Relaxed structures from a DFT study of PF3 adsorbed on bare Cu(111)

They can include metastable forms and reference structures, such as a clean host or a free molecule. Learned potentials proposed many of the starting structures, and made any amorphous part.

A slab (64 Cu, 3 F and 1 P atoms), relaxed in r2SCAN+rVV10 with the first 32 atoms held:
68
Lattice="10.07 0 0 -5.035 8.7209 0 0 0 23" pbc="T T F"
Cu 0 1.454 5
Cu 2.518 1.454 5
Cu 5.035 1.454 5
Cu 7.553 1.454 5
Cu -1.259 3.634 5
Cu 1.259 3.634 5
Cu 3.776 3.634 5
Cu 6.294 3.634 5
Cu -2.518 5.814 5
Cu 0 5.814 5
Cu 2.518 5.814 5
Cu 5.035 5.814 5
Cu -3.776 7.994 5
Cu -1.259 7.994 5
Cu 1.259 7.994 5
Cu 3.776 7.994 5
Cu 1.259 0.727 7.056
Cu 3.776 0.727 7.056
Cu 6.294 0.727 7.056
Cu 8.811 0.727 7.056
Cu 0 2.907 7.056
Cu 2.518 2.907 7.056
Cu 5.035 2.907 7.056
Cu 7.553 2.907 7.056
Cu -1.259 5.087 7.056
Cu 1.259 5.087 7.056
Cu 3.776 5.087 7.056
Cu 6.294 5.087 7.056
Cu -2.518 7.267 7.056
Cu 0 7.267 7.056
Cu 2.518 7.267 7.056
Cu 5.035 7.267 7.056
Cu 2.493 0.014 9.115
Cu 4.986 0.016 9.113
Cu 7.515 0.023 9.092
Cu 10.033 0.023 9.092
Cu 1.221 2.2 9.092
Cu 3.74 2.198 9.098
Cu 6.259 2.203 9.093
Cu 8.773 2.202 9.093
Cu -0.038 4.38 9.092
Cu 2.48 4.38 9.098
Cu 4.999 4.381 9.1
Cu 7.516 4.38 9.092
Cu -1.298 6.575 9.113
Cu 1.221 6.563 9.096
Cu 3.74 6.563 9.098
Cu 6.259 6.563 9.098
Cu -0.051 1.483 11.122
Cu 2.462 1.5 11.121
Cu 4.996 1.502 11.115
Cu 7.507 1.483 11.125
Cu -1.307 3.658 11.125
Cu 1.211 3.659 11.127
Cu 3.728 3.666 11.131
Cu 6.246 3.662 11.132
Cu -2.578 5.824 11.118
Cu -0.035 5.82 11.115
Cu 2.475 5.838 11.129
Cu 4.983 5.839 11.131
Cu -3.848 8.019 11.118
Cu 1.232 8.021 11.119
Cu 3.727 8.022 11.127
Cu -1.306 8.021 11.218
P -1.297 8.017 13.36
F 4.397 0.488 14.123
F -0.592 6.853 14.122
F -2.655 7.994 14.127

A slab (64 Cu, 3 F and 1 P atoms), relaxed in r2SCAN+rVV10 with the first 32 atoms held:
68
Lattice="10.07 0 0 -5.035 8.7209 0 0 0 23" pbc="T T F"
Cu 0 1.454 5
Cu 2.518 1.454 5
Cu 5.035 1.454 5
Cu 7.553 1.454 5
Cu -1.259 3.634 5
Cu 1.259 3.634 5
Cu 3.776 3.634 5
Cu 6.294 3.634 5
Cu -2.518 5.814 5
Cu 0 5.814 5
Cu 2.518 5.814 5
Cu 5.035 5.814 5
Cu -3.776 7.994 5
Cu -1.259 7.994 5
Cu 1.259 7.994 5
Cu 3.776 7.994 5
Cu 1.259 0.727 7.056
Cu 3.776 0.727 7.056
Cu 6.294 0.727 7.056
Cu 8.811 0.727 7.056
Cu 0 2.907 7.056
Cu 2.518 2.907 7.056
Cu 5.035 2.907 7.056
Cu 7.553 2.907 7.056
Cu -1.259 5.087 7.056
Cu 1.259 5.087 7.056
Cu 3.776 5.087 7.056
Cu 6.294 5.087 7.056
Cu -2.518 7.267 7.056
Cu 0 7.267 7.056
Cu 2.518 7.267 7.056
Cu 5.035 7.267 7.056
Cu 2.492 0.014 9.114
Cu 4.985 0.017 9.112
Cu 7.515 0.023 9.093
Cu 10.033 0.023 9.091
Cu 1.22 2.201 9.091
Cu 3.739 2.199 9.098
Cu 6.258 2.203 9.092
Cu 8.773 2.202 9.094
Cu -0.039 4.381 9.092
Cu 2.48 4.381 9.098
Cu 4.998 4.382 9.1
Cu 7.515 4.379 9.092
Cu -1.299 6.576 9.113
Cu 1.219 6.563 9.098
Cu 3.739 6.563 9.098
Cu 6.259 6.564 9.099
Cu -0.052 1.483 11.123
Cu 2.458 1.503 11.117
Cu 4.996 1.5 11.118
Cu 7.506 1.484 11.126
Cu -1.308 3.658 11.126
Cu 1.209 3.663 11.127
Cu 3.727 3.667 11.131
Cu 6.244 3.662 11.132
Cu -2.579 5.822 11.115
Cu -0.04 5.823 11.119
Cu 2.473 5.839 11.129
Cu 4.981 5.839 11.131
Cu -3.847 8.021 11.121
Cu 1.232 8.024 11.116
Cu 3.728 8.023 11.127
Cu -1.308 8.023 11.217
P -1.293 8.019 13.36
F 3.339 0.595 14.129
F -2.208 7.017 14.129
F 0.04 7.721 14.115

A slab (64 Cu, 3 F and 1 P atoms), relaxed in r2SCAN+rVV10 with the first 32 atoms held:
68
Lattice="10.07 0 0 -5.035 8.7209 0 0 0 23" pbc="T T F"
Cu 0 1.454 5
Cu 2.518 1.454 5
Cu 5.035 1.454 5
Cu 7.553 1.454 5
Cu -1.259 3.634 5
Cu 1.259 3.634 5
Cu 3.776 3.634 5
Cu 6.294 3.634 5
Cu -2.518 5.814 5
Cu 0 5.814 5
Cu 2.518 5.814 5
Cu 5.035 5.814 5
Cu -3.776 7.994 5
Cu -1.259 7.994 5
Cu 1.259 7.994 5
Cu 3.776 7.994 5
Cu 1.259 0.727 7.056
Cu 3.776 0.727 7.056
Cu 6.294 0.727 7.056
Cu 8.811 0.727 7.056
Cu 0 2.907 7.056
Cu 2.518 2.907 7.056
Cu 5.035 2.907 7.056
Cu 7.553 2.907 7.056
Cu -1.259 5.087 7.056
Cu 1.259 5.087 7.056
Cu 3.776 5.087 7.056
Cu 6.294 5.087 7.056
Cu -2.518 7.267 7.056
Cu 0 7.267 7.056
Cu 2.518 7.267 7.056
Cu 5.035 7.267 7.056
Cu 2.479 0.02 9.092
Cu 4.998 0.018 9.098
Cu 7.518 0.023 9.092
Cu 10.032 0.022 9.094
Cu 1.22 2.2 9.092
Cu 3.739 2.2 9.098
Cu 6.257 2.201 9.1
Cu 8.774 2.199 9.092
Cu -0.039 4.395 9.113
Cu 2.478 4.383 9.098
Cu 4.998 4.383 9.097
Cu 7.519 4.383 9.099
Cu -1.283 6.555 9.114
Cu 1.209 6.557 9.113
Cu 3.739 6.564 9.092
Cu 6.257 6.564 9.092
Cu -0.049 1.477 11.127
Cu 2.469 1.481 11.127
Cu 4.987 1.486 11.13
Cu 7.504 1.481 11.132
Cu -1.317 3.642 11.117
Cu 1.22 3.641 11.117
Cu 3.733 3.659 11.127
Cu 6.241 3.659 11.13
Cu -2.589 5.841 11.119
Cu 2.491 5.844 11.118
Cu 4.987 5.842 11.127
Cu -3.828 8.024 11.124
Cu -1.318 8.042 11.119
Cu 1.222 8.041 11.116
Cu 3.731 8.024 11.127
Cu -0.049 5.841 11.217
P -0.037 5.831 13.36
F 1.123 5.112 14.117
F -1.232 5.185 14.127
F 0.008 7.187 14.13

A slab (64 Cu, 3 F and 1 P atoms), relaxed in r2SCAN+rVV10 with the first 32 atoms held:
68
Lattice="10.07 0 0 -5.035 8.7209 0 0 0 23" pbc="T T F"
Cu 0 1.454 5
Cu 2.518 1.454 5
Cu 5.035 1.454 5
Cu 7.553 1.454 5
Cu -1.259 3.634 5
Cu 1.259 3.634 5
Cu 3.776 3.634 5
Cu 6.294 3.634 5
Cu -2.518 5.814 5
Cu 0 5.814 5
Cu 2.518 5.814 5
Cu 5.035 5.814 5
Cu -3.776 7.994 5
Cu -1.259 7.994 5
Cu 1.259 7.994 5
Cu 3.776 7.994 5
Cu 1.259 0.727 7.056
Cu 3.776 0.727 7.056
Cu 6.294 0.727 7.056
Cu 8.811 0.727 7.056
Cu 0 2.907 7.056
Cu 2.518 2.907 7.056
Cu 5.035 2.907 7.056
Cu 7.553 2.907 7.056
Cu -1.259 5.087 7.056
Cu 1.259 5.087 7.056
Cu 3.776 5.087 7.056
Cu 6.294 5.087 7.056
Cu -2.518 7.267 7.056
Cu 0 7.267 7.056
Cu 2.518 7.267 7.056
Cu 5.035 7.267 7.056
Cu 2.492 0.015 9.114
Cu 4.986 0.017 9.113
Cu 7.515 0.023 9.093
Cu 10.034 0.023 9.092
Cu 1.221 2.2 9.092
Cu 3.74 2.199 9.097
Cu 6.258 2.203 9.093
Cu 8.773 2.202 9.092
Cu -0.039 4.381 9.093
Cu 2.48 4.381 9.098
Cu 4.998 4.382 9.101
Cu 7.515 4.38 9.093
Cu -1.298 6.575 9.113
Cu 1.221 6.563 9.096
Cu 3.74 6.562 9.098
Cu 6.259 6.563 9.097
Cu -0.051 1.483 11.121
Cu 2.463 1.505 11.118
Cu 4.993 1.503 11.116
Cu 7.506 1.483 11.124
Cu -1.308 3.659 11.124
Cu 1.21 3.661 11.128
Cu 3.728 3.667 11.133
Cu 6.246 3.662 11.133
Cu -2.581 5.825 11.116
Cu -0.034 5.824 11.118
Cu 2.475 5.839 11.13
Cu 4.982 5.839 11.133
Cu -3.848 8.016 11.118
Cu 1.233 8.018 11.117
Cu 3.728 8.023 11.128
Cu -1.306 8.022 11.217
P -1.306 8.025 13.359
F -1.311 6.667 14.126
F -2.482 8.711 14.12
F -0.126 8.703 14.123

A slab (64 Cu, 3 F and 1 P atoms), relaxed in rev-vdW-DF2 with the first 32 atoms held:
68
Lattice="10.204 0 0 -5.102 8.8369 0 0 0 23.3059" pbc="T T F"
Cu 0 1.473 5.066
Cu 2.551 1.473 5.066
Cu 5.102 1.473 5.066
Cu 7.653 1.473 5.066
Cu -1.276 3.682 5.066
Cu 1.276 3.682 5.066
Cu 3.826 3.682 5.066
Cu 6.378 3.682 5.066
Cu -2.551 5.891 5.066
Cu 0 5.891 5.066
Cu 2.551 5.891 5.066
Cu 5.102 5.891 5.066
Cu -3.826 8.1 5.066
Cu -1.276 8.1 5.066
Cu 1.276 8.1 5.066
Cu 3.826 8.1 5.066
Cu 1.276 0.737 7.15
Cu 3.826 0.737 7.15
Cu 6.378 0.737 7.15
Cu 8.928 0.737 7.15
Cu 0 2.946 7.15
Cu 2.551 2.946 7.15
Cu 5.102 2.946 7.15
Cu 7.653 2.946 7.15
Cu -1.276 5.155 7.15
Cu 1.276 5.155 7.15
Cu 3.826 5.155 7.15
Cu 6.378 5.155 7.15
Cu -2.551 7.364 7.15
Cu 0 7.364 7.15
Cu 2.552 7.364 7.15
Cu 5.102 7.364 7.15
Cu 2.53 0.012 9.235
Cu 5.054 0.014 9.233
Cu 7.619 0.022 9.209
Cu 10.169 0.022 9.208
Cu 1.24 2.227 9.209
Cu 3.792 2.227 9.214
Cu 6.346 2.231 9.209
Cu 8.893 2.229 9.212
Cu -0.036 4.436 9.209
Cu 2.516 4.437 9.216
Cu 5.068 4.438 9.218
Cu 7.619 4.436 9.21
Cu 1.241 6.648 9.213
Cu 3.793 6.648 9.216
Cu 6.345 6.647 9.214
Cu -1.312 6.662 9.233
Cu -0.045 1.499 11.27
Cu 2.5 1.518 11.265
Cu 5.07 1.52 11.256
Cu 7.613 1.5 11.273
Cu -1.319 3.703 11.273
Cu 1.233 3.704 11.275
Cu 3.784 3.712 11.279
Cu 6.335 3.708 11.279
Cu -2.606 5.899 11.263
Cu -0.029 5.894 11.256
Cu 2.514 5.913 11.276
Cu 5.055 5.913 11.279
Cu -3.895 8.122 11.258
Cu 1.255 8.124 11.263
Cu 3.782 8.126 11.275
Cu -1.317 8.124 11.372
P -1.307 8.117 13.559
F 4.446 0.493 14.334
F -0.576 6.946 14.329
F -2.681 8.07 14.338

A slab (64 Cu, 3 F and 1 P atoms), relaxed in vdW-DF2 with the first 32 atoms held:
68
Lattice="10.6168 0 0 -5.3084 9.1944 0 0 0 24.2489" pbc="T T F"
Cu 0 1.533 5.271
Cu 2.655 1.533 5.271
Cu 5.308 1.533 5.271
Cu 7.963 1.533 5.271
Cu -1.327 3.831 5.271
Cu 1.327 3.831 5.271
Cu 3.981 3.831 5.271
Cu 6.636 3.831 5.271
Cu -2.655 6.13 5.271
Cu 0 6.13 5.271
Cu 2.655 6.13 5.271
Cu 5.308 6.13 5.271
Cu -3.981 8.428 5.271
Cu -1.327 8.428 5.271
Cu 1.327 8.428 5.271
Cu 3.981 8.428 5.271
Cu 1.327 0.766 7.439
Cu 3.981 0.766 7.439
Cu 6.636 0.766 7.439
Cu 9.289 0.766 7.439
Cu 0 3.065 7.439
Cu 2.655 3.065 7.439
Cu 5.308 3.065 7.439
Cu 7.963 3.065 7.439
Cu -1.327 5.363 7.439
Cu 1.327 5.363 7.439
Cu 3.981 5.363 7.439
Cu 6.636 5.363 7.439
Cu -2.655 7.662 7.439
Cu 0 7.662 7.439
Cu 2.655 7.662 7.439
Cu 5.308 7.662 7.439
Cu 2.646 0.005 9.62
Cu 5.262 0.006 9.619
Cu 7.937 0.019 9.574
Cu 10.588 0.019 9.574
Cu 1.297 2.313 9.574
Cu 3.955 2.314 9.579
Cu 6.614 2.316 9.575
Cu 9.261 2.315 9.583
Cu -0.029 4.608 9.573
Cu 2.627 4.612 9.586
Cu 5.282 4.612 9.587
Cu 7.937 4.608 9.575
Cu -1.356 6.933 9.619
Cu 1.301 6.911 9.578
Cu 3.955 6.912 9.586
Cu 6.609 6.91 9.579
Cu -0.032 1.551 11.732
Cu 2.614 1.579 11.714
Cu 5.294 1.581 11.707
Cu 7.938 1.551 11.736
Cu -1.356 3.843 11.736
Cu 1.298 3.845 11.737
Cu 6.608 3.848 11.741
Cu 3.952 3.855 11.742
Cu -2.701 6.121 11.713
Cu -0.008 6.115 11.704
Cu 2.632 6.143 11.739
Cu 5.273 6.143 11.741
Cu -4.047 8.44 11.707
Cu 1.332 8.442 11.711
Cu 3.951 8.446 11.737
Cu -1.354 8.444 11.886
P -1.348 8.437 14.208
F 4.674 0.445 14.989
F -0.657 7.217 14.981
F -2.744 8.448 14.992

The free adsorbate (3 F and 1 P atoms), relaxed in rev-vdW-DF2:
4
pbc="F F F"
P 0.239 0.072 0.535
F 0.402 -1.321 -0.217
F -1.334 0.233 0.346
F 0.693 1.016 -0.664

The free adsorbate (3 F and 1 P atoms), relaxed in vdW-DF2:
4
pbc="F F F"
P 0.241 0.073 0.54
F 0.408 -1.339 -0.219
F -1.352 0.236 0.351
F 0.703 1.03 -0.672
